Relaxed crystal structures

LaAl3O6 (C2/c), relaxed in r2SCAN+rVV10:
{"group": "C2/c", "cell": {"a": 10.718, "b": 8.852, "c": 6.217, "beta": 118.93}, "sites": [["La", "4e", 0, 0.1842, 0.25], ["Al", "4e", 0, 0.8088, 0.25], ["Al", "8f", 0.2034, 0.4419, 0.1763], ["O", "8f", 0.1038, 0.2837, 0.0213], ["O", "8f", 0.1098, 0.0788, 0.6803], ["O", "8f", 0.1713, 0.4276, 0.4365]]}

Al4B6O15 (R3), relaxed in r2SCAN+rVV10:
{"group": "R3", "cell": {"a": 11.378, "c": 6.473}, "sites": [["Al", "3a", 0, 0, 0], ["Al", "9b", 0.233, -0.0235, 0.057], ["B", "9b", 0.1856, 0.1444, 0.3132], ["B", "9b", 0.197, 0.0623, 0.6573], ["O", "9b", 0.0968, 0.1554, 0.1801], ["O", "9b", 0.1556, 0.039, 0.8591], ["O", "9b", 0.2909, 0.1328, 0.2324], ["O", "9b", 0.2801, 0.0172, 0.5911], ["O", "9b", 0.1626, 0.1368, 0.5252]]}

AlBO3 (C2/c), relaxed in r2SCAN+rVV10:
{"group": "C2/c", "cell": {"a": 8.448, "b": 7.942, "c": 4.532, "beta": 101.8}, "sites": [["Al", "4e", 0, 0.8992, 0.25], ["Al", "4e", 0, 0.2929, 0.25], ["B", "8f", 0.3039, 0.0856, 0.2059], ["O", "8f", 0.1209, 0.0908, 0.1379], ["O", "8f", 0.3777, 0.2298, 0.3684], ["O", "8f", 0.3546, 0.0646, 0.9016]]}

AlB3O6 (P21/c), relaxed in r2SCAN+rVV10:
{"group": "P2_1/a", "cell": {"a": 4.76, "b": 9.011, "c": 8.47, "beta": 93.64}, "sites": [["Al", "4e", 0.0261, 0.3379, -0.0056], ["B", "4e", 0.3836, 0.0577, 0.2722], ["B", "4e", 0.8825, 0.115, 0.2695], ["B", "4e", 0.8012, 0.7688, 0.2935], ["O", "4e", 0.3734, 0.0103, 0.1172], ["O", "4e", 0.8535, 0.1831, 0.1233], ["O", "4e", 0.7926, 0.7996, 0.1338], ["O", "4e", 0.14, 0.0833, 0.344], ["O", "4e", 0.6442, 0.0813, 0.3472], ["O", "4e", 0.0576, 0.7425, 0.3712]]}

AlB3O6 (P63/mmc), relaxed in r2SCAN+rVV10:
{"group": "P6_3/mmc", "cell": {"a": 7.163, "c": 5.08}, "sites": [["Al", "2a", 0, 0, 0], ["B", "6h", 0.2223, 0.4446, 0.25], ["O", "6h", 0.113, 0.226, 0.25], ["O", "6h", 0.4439, 0.8878, 0.25]]}

AlB3O6 (C2/m), relaxed in r2SCAN+rVV10:
{"group": "C2/m", "cell": {"a": 12.291, "b": 7.15, "c": 5.075, "beta": 103.24}, "sites": [["Al", "2a", 0, 0, 0], ["Al", "2c", 0, 0, 0.5], ["B", "4i", 0.2257, 0, 0.2932], ["B", "8j", 0.3855, 0.1668, 0.2251], ["O", "4i", 0.117, 0, 0.3093], ["O", "8j", 0.4406, 0.3306, 0.2198], ["O", "4i", 0.4366, 0, 0.1948], ["O", "8j", 0.2798, 0.1662, 0.2737]]}

BeAl2SiO6 (P-1), relaxed in r2SCAN+rVV10:
{"group": "P-1", "cell": {"a": 4.968, "b": 4.951, "c": 9.528, "alpha": 79.72, "beta": 110.18, "gamma": 120.03}, "sites": [["Al", "2i", 0.3201, 0.6482, 0.0001], ["Al", "2i", 0.8678, 0.6697, 0.3036], ["Si", "2i", 0.5351, 0.0049, 0.2934], ["Be", "2i", 0.1972, 0.3465, 0.2895], ["O", "2i", 0.453, 0.004, 0.1174], ["O", "2i", 0.0762, 0.384, 0.1246], ["O", "2i", 0.6962, 0.6269, 0.1166], ["O", "2i", 0.2567, 0.0179, 0.3469], ["O", "2i", 0.5652, 0.6846, 0.3631], ["O", "2i", 0.8956, 0.3129, 0.3666]]}

Al4B6O15 (R3), relaxed in r2SCAN+rVV10:
{"group": "R3", "cell": {"a": 10.843, "c": 7.146}, "sites": [["Al", "3a", 0, 0, 0], ["Al", "9b", 0.2407, -0.0195, 0.0727], ["B", "9b", 0.4563, 0.3466, 0.5869], ["B", "9b", 0.2653, 0.1249, 0.7338], ["O", "9b", 0.5071, 0.2732, 0.4902], ["O", "9b", 0.1766, 0.0627, 0.884], ["O", "9b", 0.5287, 0.4917, 0.5774], ["O", "9b", 0.2826, 0.0336, 0.6151], ["O", "9b", 0.3412, 0.2701, 0.7081]]}

Al4B6O15 (P21), relaxed in r2SCAN+rVV10:
{"group": "P2_1", "cell": {"a": 8.691, "b": 4.742, "c": 11.043, "beta": 97.5}, "sites": [["Al", "2a", 0.2696, 0.0184, 0.1102], ["Al", "2a", 0.7762, 0.4954, 0.1149], ["Al", "2a", 0.5936, 0, 0.0874], ["Al", "2a", 0.0974, 0.5191, 0.0817], ["B", "2a", 0.0298, 0.352, 0.3082], ["B", "2a", 0.082, 0.8465, 0.3072], ["B", "2a", 0.7392, 0.7928, 0.3238], ["B", "2a", 0.419, 0.8653, 0.3137], ["B", "2a", 0.3561, 0.3631, 0.3106], ["B", "2a", 0.6964, 0.2885, 0.3238], ["O", "2a", 0.2485, 0.6992, -0.0011], ["O", "2a", 0.0994, 0.1735, -0.0019], ["O", "2a", 0.4056, 0.1627, -0.0002], ["O", "2a", 0.9619, 0.3649, 0.1883], ["O", "2a", 0.1297, 0.8304, 0.1931], ["O", "2a", 0.7573, 0.8087, 0.2021], ["O", "2a", 0.4479, 0.8717, 0.1936], ["O", "2a", 0.2673, 0.3435, 0.1981], ["O", "2a", 0.6429, 0.298, 0.2003], ["O", "2a", 0.0609, 0.0981, 0.3636], ["O", "2a", 0.0611, 0.6012, 0.3694], ["O", "2a", 0.7199, 0.0375, 0.3851], ["O", "2a", 0.3978, 0.6132, 0.3677], ["O", "2a", 0.4005, 0.1166, 0.3718], ["O", "2a", 0.7353, 0.5374, 0.3825]]}
